Relaxed structures from a DFT study of SiH(NMe2)3 adsorbed on bare α-Al2O3(0001)

They can include metastable forms and reference structures, such as a clean host or a free molecule. Learned potentials proposed many of the starting structures, and made any amorphous part.

A slab (Al56C6H19N3O84Si), relaxed in r2SCAN+rVV10 with the first 35 atoms held:
169
Lattice="12.5758 0 0 -6.2879 10.891 0 0 0 28" pbc="T T F"
Al 0.001 0 5
Al 8.085 1.556 5
Al 3.594 3.112 5
Al -0.897 4.668 5
Al 7.187 6.224 5
Al 2.696 7.78 5
Al -1.796 9.335 5
O 11.002 0.59 5.137
O 1.299 1.069 5.137
O 3.871 1.453 5.137
O 6.511 2.146 5.137
O 9.383 2.625 5.137
O -0.621 3.009 5.137
O 2.019 3.702 5.137
O 4.892 4.181 5.137
O 7.464 4.565 5.137
O -2.472 5.258 5.137
O 0.401 5.737 5.137
O 2.972 6.121 5.137
O 5.612 6.814 5.137
O -4.091 7.293 5.137
O -1.519 7.677 5.137
O 1.121 8.369 5.137
O 3.994 8.848 5.137
O 6.565 9.233 5.137
O -3.37 9.925 5.137
O -0.498 10.404 5.137
O 2.074 10.789 5.137
Al 5.391 1.038 6.002
Al 0.899 2.594 6.002
Al 8.984 4.149 6.002
Al 4.492 5.705 6.002
Al 0.001 7.261 6.002
Al -4.49 8.817 6.002
Al 3.594 10.373 6.002
Al 2.698 0.521 6.284
Al 10.779 2.077 6.282
Al 6.292 3.63 6.288
Al 1.796 5.189 6.285
Al -2.693 6.739 6.28
Al 5.386 8.298 6.283
Al 0.9 9.852 6.288
O 4.275 0.056 7.299
O 6.795 0.563 7.301
O 9.597 0.927 7.284
O -0.213 1.616 7.276
O 2.308 2.114 7.284
O 5.105 2.488 7.295
O 7.866 3.17 7.287
O 10.382 3.668 7.265
O 0.615 4.04 7.27
O 3.377 4.728 7.289
O 5.881 5.229 7.274
O 8.687 5.61 7.278
O -1.11 6.292 7.264
O 1.408 6.786 7.283
O 4.198 7.16 7.288
O 6.966 7.84 7.277
O -3.092 8.349 7.274
O -0.281 8.72 7.281
O 2.487 9.4 7.282
O 5.006 9.892 7.291
O -4.782 10.268 7.281
Al -0.901 4.671 8.146
Al 0.003 0.015 8.184
Al 8.1 1.556 8.199
Al 3.593 3.112 8.189
Al 7.17 6.213 8.17
Al 2.69 7.786 8.191
Al -1.784 9.322 8.185
Al -4.493 8.819 8.52
Al 5.402 1.038 8.588
Al 0.902 2.598 8.583
Al 8.976 4.149 8.606
Al 4.479 5.703 8.579
Al 0.009 7.256 8.609
Al 3.594 10.367 8.576
O 7.447 4.788 9.447
O -2.283 5.149 9.415
O 0.221 5.621 9.444
O -1.516 7.894 9.446
O 8.395 0.093 9.515
O 11.177 0.464 9.481
O 1.117 0.978 9.467
O 3.898 1.654 9.504
O 6.689 2.036 9.525
O 9.197 2.517 9.465
O -0.613 3.209 9.452
O 2.196 3.583 9.486
O 4.708 4.102 9.506
O 2.98 6.323 9.503
O 5.76 6.692 9.483
O 8.291 7.249 9.479
O 1.309 8.262 9.469
O 3.807 8.766 9.5
O 6.617 9.415 9.513
O -3.24 9.784 9.521
O -0.684 10.313 9.505
Al -2.678 6.72 10.433
Al 2.695 0.526 10.504
Al 10.776 2.092 10.46
Al 6.334 3.648 10.519
Al 1.767 5.198 10.486
Al 5.369 8.284 10.507
Al 0.897 9.83 10.511
Al -0.904 4.664 10.695
Al 7.185 6.211 10.747
Al 0.004 0.01 10.773
Al 8.109 1.603 10.808
Al 3.603 3.124 10.772
Al 2.641 7.764 10.789
Al -1.769 9.297 10.786
Al -4.495 8.819 11.301
O 8.718 5.79 11.508
O 6.982 0.455 11.647
O 9.628 1.152 11.645
O -0.392 1.537 11.597
O 2.485 2.013 11.641
O 5.134 2.71 11.64
O -2.007 3.561 11.587
O 0.602 4.257 11.611
O 3.174 4.638 11.642
O -1.322 6.16 11.566
O 1.509 6.668 11.638
O 4.184 7.364 11.639
O 6.789 7.742 11.594
O -2.927 8.202 11.604
O -0.266 8.85 11.637
O 5.167 9.786 11.617
Al 3.584 10.37 11.623
O -4.761 10.478 11.607
O -2.181 10.843 11.629
Al 5.397 1.04 11.663
O 7.773 3.152 11.675
O 6.072 5.125 11.651
Al 4.484 5.705 11.658
O 2.283 9.294 11.657
Al 0.908 2.603 11.773
Al 9.077 4.231 12.09
Al -0.065 7.194 12.097
H -0.952 2.91 13.354
H -3.771 6.848 13.661
H -2.177 8.265 13.754
H 7.545 5.664 13.939
H 0.756 2.743 13.952
N 9.521 4.877 14.022
N -0.528 6.952 14.05
C -0.309 2.906 14.233
H -0.677 9.055 14.213
C 8.535 5.987 14.267
C -1.306 8.185 14.404
H 1.379 6.133 14.508
H 1.311 7.899 14.458
H 9.701 2.836 14.625
H 8.064 3.508 14.687
Si -1.435 5.458 14.657
H -0.565 2.033 14.847
C 0.778 7 14.777
C 9.118 3.719 14.883
N -0.43 4.129 14.983
H 8.505 6.237 15.332
H -1.6 8.166 15.458
H 9.24 3.942 15.948
H 0.632 7.049 15.861
H 1.451 4.126 15.959
H -1.826 5.983 15.993
C 0.379 4.112 16.193
H 0.171 3.202 16.767
H 0.157 4.968 16.829

A slab (Al56C6H19N3O84Si), relaxed in r2SCAN+rVV10 with the first 35 atoms held:
169
Lattice="12.5758 0 0 -6.2879 10.891 0 0 0 28" pbc="T T F"
Al 0.001 0 5
Al 8.085 1.556 5
Al 3.594 3.112 5
Al -0.897 4.668 5
Al 7.187 6.224 5
Al 2.696 7.78 5
Al -1.796 9.335 5
O 11.002 0.59 5.137
O 1.299 1.069 5.137
O 3.871 1.453 5.137
O 6.511 2.146 5.137
O 9.383 2.625 5.137
O -0.621 3.009 5.137
O 2.019 3.702 5.137
O 4.892 4.181 5.137
O 7.464 4.565 5.137
O -2.472 5.258 5.137
O 0.401 5.737 5.137
O 2.972 6.121 5.137
O 5.612 6.814 5.137
O -4.091 7.293 5.137
O -1.519 7.677 5.137
O 1.121 8.369 5.137
O 3.994 8.848 5.137
O 6.565 9.233 5.137
O -3.37 9.925 5.137
O -0.498 10.404 5.137
O 2.074 10.789 5.137
Al 5.391 1.038 6.002
Al 0.899 2.594 6.002
Al 8.984 4.149 6.002
Al 4.492 5.705 6.002
Al 0.001 7.261 6.002
Al -4.49 8.817 6.002
Al 3.594 10.373 6.002
Al 2.697 0.519 6.281
Al 10.781 2.075 6.288
Al 6.29 3.627 6.281
Al 1.794 5.185 6.283
Al -2.692 6.74 6.284
Al 5.391 8.301 6.284
Al 0.898 9.857 6.287
O 4.278 0.056 7.274
O 6.796 0.562 7.284
O 9.589 0.937 7.298
O -0.222 1.617 7.281
O 2.293 2.115 7.263
O 5.106 2.499 7.273
O 7.875 3.18 7.28
O 10.383 3.674 7.281
O 0.609 4.048 7.281
O 3.382 4.734 7.27
O 5.897 5.237 7.279
O 8.7 5.605 7.284
O -1.107 6.279 7.288
O 1.414 6.783 7.298
O 4.2 7.163 7.288
O 6.966 7.831 7.29
O -3.087 8.332 7.281
O -0.282 8.703 7.279
O 2.477 9.403 7.29
O 4.993 9.899 7.288
O -4.782 10.259 7.274
Al 0.005 0.003 8.178
Al 8.078 1.569 8.195
Al 3.581 3.102 8.151
Al -0.897 4.658 8.187
Al 7.197 6.213 8.189
Al 2.697 7.797 8.197
Al -1.787 9.332 8.17
Al 4.489 5.706 8.528
Al 5.397 1.036 8.607
Al 0.893 2.593 8.609
Al 8.993 4.144 8.579
Al 0.009 7.251 8.582
Al -4.497 8.812 8.564
Al 3.585 10.391 8.59
O 1.113 0.958 9.448
O 3.867 1.671 9.417
O 2.206 3.591 9.446
O 8.365 0.108 9.519
O 11.17 0.484 9.502
O 6.705 2.044 9.456
O 9.201 2.549 9.511
O -0.623 3.223 9.469
O 4.712 4.133 9.475
O 7.49 4.774 9.479
O -2.302 5.135 9.494
O 0.226 5.639 9.499
O 3.025 6.308 9.522
O 5.745 6.68 9.513
O 8.291 7.208 9.493
O -1.492 7.865 9.489
O 1.291 8.244 9.506
O 3.796 8.778 9.49
O 6.579 9.43 9.485
O -3.206 9.792 9.466
O -0.682 10.287 9.456
Al 2.709 0.525 10.429
Al 10.801 2.082 10.511
Al 6.292 3.615 10.475
Al 1.792 5.144 10.501
Al -2.677 6.728 10.487
Al 5.383 8.322 10.502
Al 0.862 9.89 10.52
Al 3.592 3.095 10.709
Al -1.786 9.345 10.748
Al 0.014 0.04 10.764
Al 8.041 1.551 10.798
Al -0.863 4.628 10.781
Al 7.192 6.214 10.787
Al 2.679 7.797 10.794
Al 4.492 5.721 11.335
O 5.114 2.686 11.526
O 9.592 1.152 11.648
O -0.344 1.556 11.645
O 2.511 1.978 11.587
O 0.649 4.189 11.633
O 3.212 4.62 11.597
O 6.058 5.106 11.602
O 8.717 5.806 11.629
O -1.285 6.163 11.633
O 1.576 6.654 11.638
O 4.212 7.38 11.612
O 6.785 7.75 11.62
O -2.9 8.222 11.614
Al -4.482 8.811 11.592
O -0.285 8.92 11.643
O 2.274 9.327 11.649
O 5.179 9.811 11.633
O -4.756 10.476 11.591
O -2.199 10.859 11.565
O 6.867 0.49 11.665
O 7.677 3.086 11.65
O -2.001 3.552 11.657
Al 8.994 4.141 11.664
Al -0.001 7.255 11.666
Al 3.593 10.382 11.701
Al 5.281 1.082 12.076
Al 0.978 2.566 12.104
H 2.699 4.265 13.713
H -3.922 10.884 13.652
H 4.778 3.526 13.878
N 4.616 1.415 13.979
N 1.551 2.509 14.047
H 6.289 2.7 14.174
H 1.057 4.552 14.243
Si 2.817 1.197 14.331
H 6.343 0.259 14.389
C 5.225 2.701 14.425
C 1.928 3.912 14.396
H -1.451 10.226 14.376
H -0.5 2.755 14.474
H 0.069 1.088 14.605
C 5.29 0.279 14.687
C 0.328 2.127 14.814
H 2.245 3.987 15.438
H 5.117 2.833 15.505
H -4.115 9.737 15.633
H 5.221 0.382 15.771
H 0.474 2.259 15.888
N 2.713 0.842 16.011
C -3.877 10.391 16.472
H 3.245 2.739 16.755
H -3.026 9.952 17.015
C 3.019 1.734 17.108
H -4.738 10.396 17.154
H 3.888 1.382 17.685
H 2.175 1.807 17.808

A slab (Al56C6H19N3O84Si), relaxed in r2SCAN+rVV10 with the first 35 atoms held:
169
Lattice="12.5758 0 0 -6.2879 10.891 0 0 0 28" pbc="T T F"
Al 0.001 0 5
Al 8.085 1.556 5
Al 3.594 3.112 5
Al -0.897 4.668 5
Al 7.187 6.224 5
Al 2.696 7.78 5
Al -1.796 9.335 5
O 11.002 0.59 5.137
O 1.299 1.069 5.137
O 3.871 1.453 5.137
O 6.511 2.146 5.137
O 9.383 2.625 5.137
O -0.621 3.009 5.137
O 2.019 3.702 5.137
O 4.892 4.181 5.137
O 7.464 4.565 5.137
O -2.472 5.258 5.137
O 0.401 5.737 5.137
O 2.972 6.121 5.137
O 5.612 6.814 5.137
O -4.091 7.293 5.137
O -1.519 7.677 5.137
O 1.121 8.369 5.137
O 3.994 8.848 5.137
O 6.565 9.233 5.137
O -3.37 9.925 5.137
O -0.498 10.404 5.137
O 2.074 10.789 5.137
Al 5.391 1.038 6.002
Al 0.899 2.594 6.002
Al 8.984 4.149 6.002
Al 4.492 5.705 6.002
Al 0.001 7.261 6.002
Al -4.49 8.817 6.002
Al 3.594 10.373 6.002
Al 2.697 0.521 6.28
Al 10.78 2.076 6.286
Al 6.29 3.629 6.287
Al 1.797 5.187 6.286
Al -2.694 6.74 6.279
Al 5.389 8.298 6.281
Al 0.9 9.858 6.285
O 4.276 0.067 7.28
O 6.796 0.562 7.279
O 9.592 0.938 7.29
O -0.215 1.619 7.281
O 2.299 2.126 7.282
O 5.098 2.489 7.291
O 7.873 3.179 7.277
O 10.384 3.676 7.275
O 0.621 4.049 7.292
O 3.37 4.735 7.289
O 5.891 5.232 7.284
O 8.696 5.6 7.278
O -1.109 6.282 7.281
O 1.408 6.787 7.286
O 4.203 7.162 7.288
O 6.968 7.835 7.28
O -3.086 8.326 7.263
O -0.28 8.704 7.271
O 2.48 9.402 7.289
O 4.991 9.898 7.277
O -4.78 10.265 7.269
Al -1.784 9.324 8.149
Al 8.079 1.568 8.188
Al 3.591 3.119 8.178
Al -0.9 4.666 8.174
Al 7.191 6.213 8.18
Al 2.695 7.788 8.187
Al -6.287 10.888 8.156
Al 5.398 1.037 8.612
Al 0.894 2.607 8.613
Al 8.986 4.152 8.579
Al 4.492 5.716 8.584
Al 0.012 7.259 8.582
Al -4.504 8.787 8.567
Al 3.588 10.388 8.583
O 6.702 2.046 9.449
O -3.183 9.763 9.395
O -0.676 10.286 9.439
O 8.374 0.114 9.502
O 11.182 0.491 9.478
O 1.148 0.981 9.456
O 3.824 1.674 9.482
O 9.202 2.551 9.494
O -0.63 3.234 9.453
O 4.699 4.1 9.468
O 7.478 4.775 9.479
O -2.304 5.147 9.486
O 0.227 5.65 9.482
O 2.992 6.334 9.497
O 5.784 6.714 9.493
O 8.3 7.188 9.465
O -1.493 7.871 9.481
O 1.293 8.259 9.496
O 3.813 8.781 9.495
O 6.578 9.456 9.457
O 2.199 3.554 9.551
Al 2.731 0.404 10.282
Al 10.792 2.094 10.475
Al 6.288 3.626 10.459
Al 1.797 5.179 10.499
Al -2.694 6.753 10.476
Al 5.412 8.331 10.48
Al 0.876 9.892 10.503
Al 0.026 0.049 10.728
Al -0.882 4.666 10.747
Al -1.774 9.345 10.731
Al 8.045 1.559 10.789
Al 3.604 3.124 10.777
Al 7.198 6.25 10.765
Al 2.694 7.8 10.771
O 4.072 0.006 11.479
O 5.13 2.679 11.531
O -4.715 10.529 11.533
O 6.883 0.481 11.631
O 9.604 1.159 11.626
O -0.347 1.563 11.588
O 7.681 3.099 11.631
O -1.996 3.569 11.645
O 0.631 4.244 11.596
O 3.214 4.657 11.638
O 6.075 5.133 11.618
O 8.714 5.823 11.626
O -1.293 6.194 11.621
O 1.585 6.679 11.642
O 4.228 7.405 11.633
O 6.821 7.795 11.624
O -2.917 8.256 11.599
O -0.284 8.934 11.638
O 2.292 9.329 11.633
O 5.205 9.828 11.63
Al 8.994 4.157 11.694
Al 4.506 5.742 11.715
Al 0.004 7.271 11.708
Al 3.607 10.389 11.698
Al -4.468 8.875 11.87
Al 5.309 1.053 12.095
O 2.55 2.16 12.177
Al 0.788 2.668 12.224
H 5.163 3.587 13.528
H 4.561 1.314 13.555
Si 2.846 1.88 13.846
H -5.436 10.491 13.783
H -4.092 9.301 13.906
H 1.77 4.613 14.005
N 1.018 2.621 14.114
H 0.031 4.484 14.299
H -0.337 1.005 14.377
C -4.599 10.183 14.398
C 1.006 4.051 14.539
N 2.636 0.34 14.635
C 4.906 3.662 14.583
H -1.935 9.987 14.736
C -0.002 1.899 14.897
N 3.648 3.01 14.869
H 4.85 4.725 14.861
H -0.878 2.54 15.025
H 5.735 3.221 15.158
H -4.978 9.761 15.337
C -2.496 10.706 15.351
H 4.471 0.616 15.635
H 1.174 4.138 15.613
H 0.375 1.618 15.885
C 3.33 3.045 16.281
H -2.829 10.197 16.262
H 2.427 2.473 16.498
H 3.18 4.075 16.633
H 4.146 2.614 16.881

The free adsorbate (C6H19N3Si), relaxed in r2SCAN+rVV10:
29
C6H19N3Si
Si -0.111 0.033 0.679
H -0.256 0.08 2.162
C -2.082 0.242 -1.304
N -1.685 -0.149 0.03
C -2.645 -1.015 0.68
H -1.309 0.86 -1.761
H -3.017 0.817 -1.283
H -2.252 -0.63 -1.952
H -2.314 -1.256 1.692
H -2.781 -1.96 0.135
H -3.626 -0.529 0.752
C 1.077 -1.875 -0.917
N 0.932 -1.3 0.402
C 1.957 -1.714 1.332
H 0.25 -1.563 -1.558
H 1.07 -2.971 -0.868
H 2.016 -1.574 -1.407
H 1.966 -2.805 1.444
H 1.774 -1.276 2.314
H 2.965 -1.41 1.009
C 1.934 1.626 -0.338
N 0.532 1.461 -0.027
C -0.188 2.717 0.012
H 2.436 0.658 -0.349
H 2.448 2.269 0.391
H 2.063 2.086 -1.327
H -0.156 3.221 -0.963
H -1.234 2.548 0.269
H 0.238 3.41 0.752
